Relaxed surfaces of Ba2InTaO6 (Fm-3m)

Miller indices refer to the conventional cell with roughly a = 8.4 Å. A slab's termination, or an adsorbate's site, needn't be the most stable one. Unless it was free, the lattice is the bulk crystal's, which may come from another functional.

A (110) slab (6 Ba, 3 In, 18 O and 3 Ta atoms), relaxed in r2SCAN:
30
Lattice="5.8724 0 0 0 8.3048 0 0 0 24.4862" pbc="T T F"
O 1.45 0 8.018
O 4.423 0 8.018
Ta 2.936 0 9.085
Ba 0 1.818 9.262
O 2.936 2.11 9.251
O 2.936 6.195 9.251
Ba 0 6.487 9.262
In 2.936 4.152 9.526
O 1.539 0 10.726
O 4.333 0 10.726
O 1.357 4.152 10.807
O 4.515 4.152 10.807
In 0 0 12.243
Ba 2.936 1.897 12.243
O 0 2.175 12.243
Ta 0 4.152 12.243
O 0 6.129 12.243
Ba 2.936 6.408 12.243
O 1.357 4.152 13.679
O 4.515 4.152 13.679
O 1.539 0 13.76
O 4.333 0 13.76
In 2.936 4.152 14.961
Ba 0 1.818 15.224
O 2.936 2.11 15.236
O 2.936 6.195 15.236
Ba 0 6.487 15.224
Ta 2.936 0 15.401
O 1.45 0 16.468
O 4.423 0 16.468

A (110) slab with H added as an adsorbate (6 Ba, 1 H, 3 In, 18 O and 3 Ta atoms, net moment 1 μB), relaxed in r2SCAN with the first 18 atoms held:
31
Lattice="5.8724 0 0 0 8.3048 0 0 0 24.4862" pbc="T T F"
O 1.45 0 6.768
O 4.423 0 6.768
Ta 2.936 0 7.835
Ba 0 1.818 8.012
O 2.936 2.11 8.001
O 2.936 6.195 8.001
Ba 0 6.487 8.012
In 2.936 4.152 8.276
O 1.539 0 9.476
O 4.333 0 9.476
O 1.357 4.152 9.557
O 4.515 4.152 9.557
In 0 0 10.993
Ba 2.936 1.897 10.993
O 0 2.175 10.993
Ta 0 4.152 10.993
O 0 6.129 10.993
Ba 2.936 6.408 10.993
O 1.366 4.154 12.432
O 4.483 4.152 12.418
O 1.579 0 12.453
O 4.471 8.304 12.604
O 2.951 1.97 13.794
O 2.952 6.336 13.799
Ba 5.826 1.929 13.885
In 2.923 4.152 13.861
Ba 5.827 6.376 13.888
Ta 2.81 8.304 14.015
O 1.412 0 15.179
O 4.388 0.003 15.327
H 4.22 0.012 16.271
